Relaxed surfaces of Co3Ni6Pd2H5 (P-3m1)

Miller indices refer to the conventional cell with roughly a = 2.6 Å, c = 23.1 Å. A slab's termination, or an adsorbate's site, needn't be the most stable one. Unless it was free, the lattice is the bulk crystal's, which may come from another functional.

A (0001) slab (6 Co, 10 H, 12 Ni and 4 Pd atoms, net moment 15.6 μB), relaxed in r2SCAN with the first 18 atoms held:
32
Lattice="2.6067 0 0 0 4.5149 0 0 0 37.4859" pbc="T T F"
H 0 1.505 11.378
H 1.303 3.762 11.378
Ni 0 0 12.456
Ni 1.303 2.257 12.456
H 1.303 0.752 13.44
H 0 3.01 13.44
Ni 0 1.505 14.588
Ni 1.303 3.762 14.588
Co 1.303 0.752 16.509
Co 0 3.01 16.509
Pd 0 1.505 18.675
Pd 1.303 3.762 18.675
Co 0 0 20.862
Co 1.303 2.257 20.862
Pd 1.303 0.752 23.049
Pd 0 3.01 23.049
Co 0 1.505 25.215
Co 1.303 3.762 25.215
H 1.303 0.765 7.386
Ni 0 1.488 8.21
Ni 1.303 3.811 8.258
H 1.303 2.309 9.061
H 0 4.491 9.204
Ni 0 3.009 10.324
Ni 1.303 0.757 10.364
Ni 1.303 0.761 27.139
Ni 0 3.004 27.106
H 1.303 3.798 28.378
H 0 1.459 28.588
Ni 0 4.464 29.229
Ni 1.303 2.287 29.3
H 0 3.017 30.132

A (0001) slab (3 Co, 5 H, 6 Ni and 2 Pd atoms, net moment 7.8 μB), relaxed in r2SCAN with the first 9 atoms held:
16
Lattice="2.6067 0 0 -1.3033 2.2574 0 0 0 36.3378" pbc="T T F"
H 0 0 11.321
Ni 1.303 0.752 12.383
H 0 1.505 13.44
Ni 0 0 14.518
H 1.303 0.752 15.501
Ni 0 1.505 16.649
Co 1.303 0.752 18.571
Pd 0 1.505 20.737
Co 0 0 22.923
H 0 1.505 7.327
Ni 0 0 8.112
H 1.303 0.752 9.174
Ni 0 1.505 10.269
Pd 1.303 0.752 25.101
Co 0 1.505 27.278
Ni 1.303 0.752 29.166

A (10-12) slab (15 Co, 25 H, 30 Ni and 10 Pd atoms, net moment 39.8 μB), relaxed in r2SCAN:
80
Lattice="2.6067 0 0 0 23.641 0 0 0 25.4302" pbc="T T F"
H 0 19.858 7.41
Pd 1.303 12.486 7.505
H 0 2.757 7.902
H 1.303 22.246 7.92
Ni 0 23.364 7.894
Ni 1.303 4.123 8.014
Ni 1.303 18.941 7.967
H 0 17.761 8.232
Pd 1.303 8.159 8.376
Co 0 10.397 8.423
Co 0 14.528 8.471
Ni 1.303 1.782 8.694
Ni 0 21.01 8.699
Co 0 5.942 8.894
Ni 1.303 16.596 9.029
H 0 0.72 9.215
H 1.303 19.979 9.363
Ni 1.303 22.955 9.936
Ni 0 3.736 10.009
Pd 0 12.369 9.978
Ni 0 18.646 10.058
H 1.303 2.383 10.418
Co 1.303 14.569 10.435
H 0 21.841 10.441
Co 1.303 10.066 10.504
H 1.303 17.624 10.64
Pd 0 7.834 10.747
Ni 0 1.334 10.948
Co 1.303 5.57 10.949
Ni 1.303 20.664 11.022
Ni 0 16.405 11.24
H 1.303 0.128 11.513
H 0 19.544 11.622
Ni 1.303 3.318 12.063
Ni 0 22.621 12.134
Pd 1.303 11.93 12.342
Ni 1.303 18.375 12.266
Co 0 14.175 12.424
H 0 2.027 12.594
Co 0 9.665 12.715
H 1.303 21.485 12.715
H 0 17.303 12.836
Co 0 5.155 13.006
Pd 1.303 7.4 13.088
Ni 1.303 0.955 13.164
Ni 0 20.35 13.296
Ni 1.303 16.012 13.367
H 0 23.427 13.808
H 1.303 19.202 13.918
Ni 0 2.925 14.19
Ni 1.303 22.307 14.408
Co 1.303 13.76 14.481
Ni 0 17.996 14.482
Pd 0 11.496 14.683
H 1.303 1.706 14.79
Co 1.303 9.264 14.927
Co 1.303 4.761 14.995
H 1.303 16.947 15.012
H 0 21.13 14.989
Ni 0 0.684 15.372
Ni 0 15.594 15.421
Pd 0 6.96 15.452
Ni 1.303 20.016 15.494
H 1.303 22.992 16.067
H 0 18.61 16.215
Ni 1.303 2.734 16.402
Co 0 13.388 16.536
Ni 1.303 17.548 16.736
Ni 0 21.961 16.731
Co 0 4.801 16.959
Co 0 8.933 17.007
Pd 1.303 11.171 17.054
H 0 1.569 17.198
Ni 1.303 15.207 17.416
Ni 1.303 0.389 17.463
H 0 16.573 17.528
Ni 0 19.607 17.536
H 1.303 20.725 17.51
Pd 1.303 6.844 17.925
H 0 23.113 18.02

A (10-13) slab (15 Co, 25 H, 30 Ni and 10 Pd atoms, net moment 39 μB), relaxed in r2SCAN with the first 33 atoms held:
80
Lattice="2.6067 0 0 1.3033 24.1739 0 0 0 26.7852" pbc="T T F"
Ni 2.607 16.74 11.378
H 2.607 22.277 11.426
Ni 1.303 3.64 11.474
H 2.607 2.327 11.875
Ni 1.303 21.046 11.851
Ni 1.303 1.172 12.322
Co 2.607 14.474 12.284
H 2.607 19.821 12.277
Pd 1.303 12.184 12.4
Co 2.607 9.873 12.509
Pd 1.303 7.563 12.619
Co 2.607 5.273 12.735
Ni 1.303 18.575 12.697
H 1.303 24.1 12.742
H 2.607 17.42 13.144
Ni 2.607 22.875 13.168
Ni 1.303 16.107 13.545
Ni 2.607 3.007 13.641
H 1.303 21.644 13.593
H 1.303 1.694 14.042
Ni 2.607 20.414 14.018
H 1.303 19.188 14.444
Ni 2.607 0.54 14.489
Co 1.303 13.841 14.451
Pd 2.607 11.551 14.567
Co 1.303 9.241 14.676
Pd 2.607 6.931 14.786
Co 1.303 4.641 14.902
Ni 2.607 17.943 14.864
H 2.607 23.468 14.909
H 1.303 16.788 15.311
Ni 1.303 22.242 15.335
Ni 2.607 15.475 15.712
H 2.603 3.285 7.342
Ni 1.342 4.753 7.522
Pd 1.294 13.389 7.823
Ni 1.299 2.38 8.088
Pd 1.337 8.824 8.063
H 2.606 1.035 8.299
Co 2.656 11.079 8.292
Co 2.61 15.575 8.301
Co 2.663 6.52 8.509
Ni 2.605 24.122 8.931
H 1.303 22.831 9.076
Ni 1.312 17.298 9.34
Ni 2.606 4.238 9.462
Ni 2.607 21.71 9.748
H 1.302 2.847 9.761
H 1.303 20.475 9.851
Pd 2.594 12.817 10.14
Ni 2.605 1.767 10.186
Co 1.285 10.48 10.331
Co 1.282 15.045 10.254
Pd 2.603 8.245 10.375
Ni 2.61 19.256 10.459
H 1.303 0.506 10.596
Co 1.289 5.934 10.607
H 1.306 18.242 10.883
Ni 1.303 23.494 11.032
Ni 1.306 2.291 15.821
H 2.605 21.027 15.755
Ni 1.301 19.801 16.146
H 2.61 1.039 16.464
Co 2.503 13.187 16.546
H 2.601 18.597 16.587
Ni 2.607 24.021 16.588
Co 2.557 8.599 16.698
Co 2.606 4.06 16.816
Pd 1.255 10.851 16.865
Ni 1.292 17.367 16.96
Pd 1.308 6.285 17.094
H 1.304 22.873 17.257
H 2.576 16.122 17.412
Ni 2.606 21.589 17.425
Ni 1.259 14.89 17.776
H 1.298 20.465 18.1
Ni 2.6 19.173 18.241
H 1.291 18.049 18.869
Ni 2.582 16.712 18.989
H 1.277 15.726 19.375
